Relaxed structures: Pm-3m MgAu(110) on P21/c Co2Al9(001)

8 cells of MgAu(110) on 3 of Co2Al9(001), with [001] along [010]; the film is strained by −0.1% and −4.5% in the plane and +2.6% along its normal. The learned potential PET-MAD placed the film on the substrate, for up to three pairs of terminations. DFT then relaxed up to 6 Å on each side of the interface, with the rest of the substrate held and the rest of the film rigid, and the same atoms of each slab alone.

The interface (81 Al, 40 Au, 18 Co and 40 Mg atoms), relaxed in r2SCAN+rVV10:
179
Lattice="0 6.2156 0 -18.3809 0 0 0 0 35.84" pbc="T T F"
Al -12.339 0.466 6.615
Al -6.212 0.466 6.615
Al -0.085 0.466 6.615
Al -15.903 1.768 6.723
Al -9.776 1.768 6.723
Al -3.649 1.768 6.723
Al -13.624 3.06 6.695
Al -7.497 3.06 6.695
Al -1.37 3.06 6.695
Al -17.23 4.339 6.79
Al -11.103 4.339 6.79
Al -4.976 4.339 6.79
Al -14.763 5.468 7.17
Al -8.636 5.468 7.17
Al -2.509 5.468 7.17
Co -17.845 2.356 8.01
Co -11.718 2.356 8.01
Co -5.591 2.356 8.01
Al -13.845 1.359 8.749
Al -7.718 1.359 8.749
Al -1.591 1.359 8.749
Al -16.907 0.222 8.784
Al -10.78 0.222 8.784
Al -4.653 0.222 8.784
Al -15.738 3.346 8.948
Al -9.611 3.346 8.948
Al -3.484 3.346 8.948
Al -12.73 4.42 8.965
Al -6.603 4.42 8.965
Al -0.476 4.42 8.965
Co -14.805 5.493 9.594
Co -8.678 5.493 9.594
Co -2.551 5.493 9.594
Al -17.897 2.414 10.544
Al -11.77 2.414 10.544
Al -5.643 2.414 10.544
Al -15.434 1.211 10.95
Al -9.307 1.211 10.95
Al -3.18 1.211 10.95
Al -16.756 4.986 11.004
Al -10.629 4.986 11.004
Al -4.502 4.986 11.004
Al -13.029 6.21 10.958
Al -6.902 6.21 10.958
Al -0.775 6.21 10.958
Al -14.302 3.813 11.299
Al -8.175 3.813 11.299
Al -2.048 3.813 11.299
Co -17.4 0.73 12.34
Co -11.273 0.73 12.34
Co -5.146 0.73 12.34
Al -13.381 1.78 12.934
Al -7.257 1.777 12.867
Al -1.085 1.805 12.906
Al -16.461 2.87 12.924
Al -10.375 2.876 12.914
Al -4.253 2.881 12.932
Al -6.144 4.913 13.214
Al -12.276 4.95 13.238
Al -15.316 6.004 13.214
Al -9.157 6.011 13.19
Al -3.057 5.953 13.188
Al -0.011 4.877 13.259
Co -8.235 3.839 13.723
Co -2.115 3.804 13.751
Co -14.368 3.855 13.786
Al -5.205 0.64 14.771
Al -17.433 0.737 14.827
Al -11.231 0.715 14.84
Al -2.789 1.829 15.049
Al -8.873 1.96 15.093
Al -6.444 3.062 15.065
Al -12.575 3.155 15.148
Al -10.18 4.365 15.104
Al -15.021 1.998 15.23
Al -16.409 4.321 15.178
Al -4.093 4.287 15.229
Al -0.442 3.069 15.325
Al -7.725 5.534 15.487
Al -1.677 5.49 15.465
Al -13.863 5.618 15.489
Co -4.756 2.291 16.453
Co -10.794 2.525 16.499
Co -16.988 2.435 16.704
Al -15.956 0.236 17.159
Al -3.859 0.202 17.171
Al -0.618 0.997 17.212
Al -6.649 1.19 17.245
Al -12.721 1.404 17.157
Al -2.764 3.119 17.347
Al -11.68 4.698 17.326
Al -9.616 0.652 17.395
Al -8.909 3.535 17.45
Al -15.035 3.795 17.487
Al -5.936 4.031 17.532
Al -18.028 4.591 17.461
Co -1.925 5.268 17.807
Co -7.749 5.472 17.832
Co -13.73 5.671 17.838
Au -14.695 1.824 18.97
Au -0.82 2.69 19.054
Au -5.29 2.325 19.382
Au -10.252 2.358 19.41
Au -10.012 5.27 19.447
Au -5.437 5.7 19.389
Mg -17.141 0.846 19.762
Mg -2.857 0.89 19.789
Mg -12.712 3.708 19.773
Mg -12.321 0.556 19.858
Mg -7.861 0.855 19.896
Mg -16.787 3.662 19.907
Mg -3.22 4.068 19.925
Mg -7.609 3.903 19.959
Au -0.706 5.365 20.036
Au -14.863 5.404 20.062
Mg -10.075 0.749 22.021
Mg -5.451 0.789 21.963
Mg -10.066 3.855 21.969
Mg -5.449 3.897 22.066
Au -16.959 5.426 22.098
Mg -14.639 0.803 22.168
Mg -0.865 0.782 22.203
Au -16.945 2.283 22.248
Au -12.329 2.303 22.152
Au -7.763 2.323 22.241
Au -3.19 2.332 22.185
Mg -14.658 3.846 22.246
Mg -0.866 3.816 22.188
Au -12.355 5.377 22.198
Au -7.766 5.447 22.234
Au -3.158 5.471 22.226
Mg -16.939 0.762 24.523
Mg -12.344 0.762 24.523
Mg -7.749 0.762 24.523
Mg -3.154 0.762 24.523
Au -14.642 2.316 24.523
Au -10.046 2.316 24.523
Au -5.451 2.316 24.523
Au -0.856 2.316 24.523
Mg -16.939 3.87 24.523
Mg -12.344 3.87 24.523
Mg -7.749 3.87 24.523
Mg -3.154 3.87 24.523
Au -14.642 5.424 24.523
Au -10.046 5.424 24.523
Au -5.451 5.424 24.523
Au -0.856 5.424 24.523
Mg -14.648 0.762 26.873
Mg -10.052 0.762 26.873
Mg -5.457 0.762 26.873
Mg -0.862 0.762 26.873
Au -16.944 2.316 26.875
Au -12.349 2.316 26.875
Au -7.754 2.316 26.875
Au -3.159 2.316 26.875
Mg -14.648 3.87 26.873
Mg -10.052 3.87 26.873
Mg -5.457 3.87 26.873
Mg -0.862 3.87 26.873
Au -16.944 5.424 26.875
Au -12.349 5.424 26.875
Au -7.754 5.424 26.875
Au -3.159 5.424 26.875
Au -14.656 2.315 29.139
Au -10.06 2.315 29.139
Au -5.465 2.315 29.139
Au -0.87 2.315 29.139
Au -14.656 5.423 29.139
Au -10.06 5.423 29.139
Au -5.465 5.423 29.139
Au -0.87 5.423 29.139
Mg -16.953 0.764 29.295
Mg -12.357 0.764 29.295
Mg -7.762 0.764 29.295
Mg -3.167 0.764 29.295
Mg -16.953 3.872 29.295
Mg -12.357 3.872 29.295
Mg -7.762 3.872 29.295
Mg -3.167 3.872 29.295

The strained slab of Pm-3m MgAu(110) alone (40 Au and 40 Mg atoms), relaxed in r2SCAN+rVV10:
80
Lattice="0 6.2156 0 -18.3809 0 0 0 0 23.04" pbc="T T F"
Mg -16.941 0.766 6.745
Mg -12.348 0.765 6.741
Mg -7.75 0.765 6.744
Mg -3.156 0.766 6.741
Mg -16.943 3.873 6.745
Mg -12.346 3.873 6.741
Mg -7.753 3.873 6.745
Mg -3.155 3.874 6.747
Au -14.643 2.317 6.92
Au -10.05 2.314 6.918
Au -5.453 2.318 6.914
Au -0.858 2.317 6.916
Au -14.644 5.424 6.918
Au -10.05 5.425 6.916
Au -5.455 5.423 6.915
Au -0.859 5.427 6.918
Mg -14.629 0.761 9.187
Mg -10.037 0.764 9.186
Mg -5.44 0.763 9.183
Mg -0.848 0.765 9.186
Au -16.927 2.316 9.157
Au -12.333 2.319 9.159
Au -7.738 2.317 9.16
Au -3.144 2.318 9.162
Mg -14.631 3.872 9.187
Mg -10.034 3.872 9.186
Mg -5.442 3.871 9.184
Mg -0.843 3.872 9.185
Au -16.927 5.425 9.159
Au -12.333 5.424 9.156
Au -7.739 5.426 9.159
Au -3.144 5.425 9.156
Mg -16.925 0.763 11.527
Mg -12.33 0.763 11.527
Mg -7.735 0.763 11.527
Mg -3.14 0.763 11.527
Au -14.628 2.317 11.527
Au -10.032 2.317 11.527
Au -5.437 2.317 11.527
Au -0.842 2.317 11.527
Mg -16.925 3.87 11.527
Mg -12.33 3.87 11.527
Mg -7.735 3.87 11.527
Mg -3.14 3.87 11.527
Au -14.628 5.424 11.527
Au -10.032 5.424 11.527
Au -5.437 5.424 11.527
Au -0.842 5.424 11.527
Mg -14.633 0.763 13.877
Mg -10.038 0.763 13.877
Mg -5.443 0.763 13.877
Mg -0.848 0.763 13.877
Au -16.93 2.317 13.879
Au -12.335 2.317 13.879
Au -7.74 2.317 13.879
Au -3.144 2.317 13.879
Mg -14.633 3.871 13.877
Mg -10.038 3.871 13.877
Mg -5.443 3.871 13.877
Mg -0.848 3.871 13.877
Au -16.93 5.425 13.879
Au -12.335 5.425 13.879
Au -7.74 5.425 13.879
Au -3.144 5.425 13.879
Au -14.642 2.316 16.143
Au -10.046 2.316 16.143
Au -5.451 2.316 16.143
Au -0.856 2.316 16.143
Au -14.642 5.424 16.143
Au -10.046 5.424 16.143
Au -5.451 5.424 16.143
Au -0.856 5.424 16.143
Mg -16.938 0.765 16.299
Mg -12.343 0.765 16.299
Mg -7.748 0.765 16.299
Mg -3.153 0.765 16.299
Mg -16.938 3.873 16.299
Mg -12.343 3.873 16.299
Mg -7.748 3.873 16.299
Mg -3.153 3.873 16.299

The interface (81 Al, 40 Au, 18 Co and 40 Mg atoms), relaxed in r2SCAN+rVV10:
179
Lattice="0 6.2156 0 -18.3809 0 0 0 0 36" pbc="T T F"
Co -17.84 2.336 6.536
Co -11.713 2.336 6.536
Co -5.586 2.336 6.536
Al -16.474 0.555 6.728
Al -10.347 0.555 6.728
Al -4.22 0.555 6.728
Al -13.47 0.927 6.673
Al -7.343 0.927 6.673
Al -1.216 0.927 6.673
Al -16.071 3.698 6.96
Al -9.944 3.698 6.96
Al -3.817 3.698 6.96
Al -13.126 4.049 6.969
Al -6.999 4.049 6.969
Al -0.873 4.049 6.969
Co -14.779 5.516 7.746
Co -8.653 5.516 7.746
Co -2.526 5.516 7.746
Al -17.884 2.427 8.82
Al -11.757 2.427 8.82
Al -5.63 2.427 8.82
Al -15.383 1.248 9.16
Al -9.256 1.248 9.16
Al -3.129 1.248 9.16
Al -16.719 5.065 9.237
Al -10.592 5.065 9.237
Al -4.465 5.065 9.237
Al -13.05 6.162 9.194
Al -6.923 6.162 9.194
Al -0.796 6.162 9.194
Al -14.356 3.788 9.524
Al -8.229 3.788 9.524
Al -2.103 3.788 9.524
Co -17.395 0.729 10.555
Co -11.268 0.729 10.555
Co -5.141 0.729 10.555
Al -13.366 1.821 11.07
Al -7.239 1.821 11.07
Al -1.112 1.821 11.07
Al -16.473 2.89 11.109
Al -10.346 2.89 11.109
Al -4.219 2.89 11.109
Al -12.274 4.902 11.43
Al -6.147 4.902 11.43
Al -0.02 4.902 11.43
Al -15.291 5.996 11.421
Al -9.164 5.996 11.421
Al -3.037 5.996 11.421
Co -14.379 3.838 11.965
Co -8.252 3.838 11.965
Co -2.125 3.838 11.965
Al -17.474 0.714 13.013
Al -11.331 0.689 13.034
Al -5.229 0.674 13.001
Al -8.906 1.912 13.327
Al -2.78 1.861 13.299
Al -12.603 3.103 13.33
Al -15.016 1.948 13.354
Al -6.508 3.08 13.361
Al -0.42 3.094 13.441
Al -16.379 4.308 13.374
Al -10.208 4.309 13.399
Al -4.102 4.279 13.381
Al -13.91 5.513 13.744
Al -1.642 5.509 13.736
Al -7.759 5.501 13.755
Co -4.742 2.326 14.711
Co -16.99 2.389 14.767
Co -10.871 2.421 14.812
Al -16.017 0.272 15.335
Al -12.949 1.34 15.283
Al -6.783 1.251 15.35
Al -3.825 0.168 15.378
Al -9.892 0.27 15.388
Al -0.655 1.235 15.425
Al -2.637 3.233 15.543
Al -11.913 4.47 15.548
Al -8.728 3.277 15.613
Al -14.961 3.418 15.646
Al -5.72 4.374 15.611
Al -17.9 4.468 15.657
Co -1.716 5.367 16.158
Co -7.802 5.465 16.224
Co -13.966 5.57 16.223
Al -4.804 2.302 17.134
Al -16.981 2.203 17.206
Al -10.978 2.488 17.269
Al -2.475 1.072 17.542
Al -12.018 6.156 17.5
Al -8.357 1.213 17.601
Al -14.324 1.373 17.561
Al -3.518 4.72 17.639
Al -9.626 4.985 17.613
Al -1.03 3.372 17.669
Al -5.91 5.968 17.738
Al -7.233 3.661 17.8
Al -15.942 5.367 17.79
Al -0.156 6.043 17.781
Al -13.564 3.925 17.881
Au -6.296 1.663 19.333
Au -10.634 0.976 19.386
Au -11.109 4.2 19.483
Au -15.497 1.248 19.793
Au -1.542 1.194 19.94
Au -1.659 4.48 19.883
Mg -3.826 2.861 19.981
Au -15.322 4.204 19.997
Mg -17.741 2.831 20.062
Au -6.167 4.431 20.073
Mg -4.037 6.104 20.113
Mg -13.043 2.523 20.207
Mg -8.727 2.856 20.153
Mg -13.198 5.846 20.188
Mg -8.337 5.972 20.182
Mg -17.595 5.837 20.312
Mg -10.792 5.867 22.16
Mg -10.82 2.786 22.33
Mg -6.22 2.757 22.294
Mg -1.631 2.829 22.327
Au -3.949 4.369 22.347
Au -17.733 1.267 22.421
Mg -15.398 2.732 22.37
Mg -15.406 5.881 22.384
Mg -6.204 5.927 22.428
Mg -1.628 5.903 22.396
Au -13.071 1.172 22.537
Au -8.543 1.25 22.498
Au -3.889 1.284 22.452
Au -17.682 4.302 22.503
Au -13.104 4.303 22.456
Au -8.504 4.351 22.476
Au -15.415 1.229 24.772
Au -10.819 1.229 24.772
Au -6.224 1.229 24.772
Au -1.629 1.229 24.772
Mg -17.712 2.783 24.772
Mg -13.117 2.783 24.772
Mg -8.522 2.783 24.772
Mg -3.926 2.783 24.772
Au -15.415 4.337 24.772
Au -10.819 4.337 24.772
Au -6.224 4.337 24.772
Au -1.629 4.337 24.772
Mg -17.712 5.891 24.772
Mg -13.117 5.891 24.772
Mg -8.522 5.891 24.772
Mg -3.926 5.891 24.772
Au -17.717 1.23 27.124
Au -13.122 1.23 27.124
Au -8.527 1.23 27.124
Au -3.931 1.23 27.124
Mg -15.42 2.783 27.122
Mg -10.825 2.783 27.122
Mg -6.23 2.783 27.122
Mg -1.635 2.783 27.122
Au -17.717 4.338 27.124
Au -13.122 4.338 27.124
Au -8.527 4.338 27.124
Au -3.931 4.338 27.124
Mg -15.42 5.891 27.122
Mg -10.825 5.891 27.122
Mg -6.23 5.891 27.122
Mg -1.635 5.891 27.122
Au -15.429 1.229 29.388
Au -10.833 1.229 29.388
Au -6.238 1.229 29.388
Au -1.643 1.229 29.388
Au -15.429 4.336 29.388
Au -10.833 4.336 29.388
Au -6.238 4.336 29.388
Au -1.643 4.336 29.388
Mg -17.725 2.785 29.544
Mg -13.13 2.785 29.544
Mg -8.535 2.785 29.544
Mg -3.94 2.785 29.544
Mg -17.725 5.893 29.544
Mg -13.13 5.893 29.544
Mg -8.535 5.893 29.544
Mg -3.94 5.893 29.544
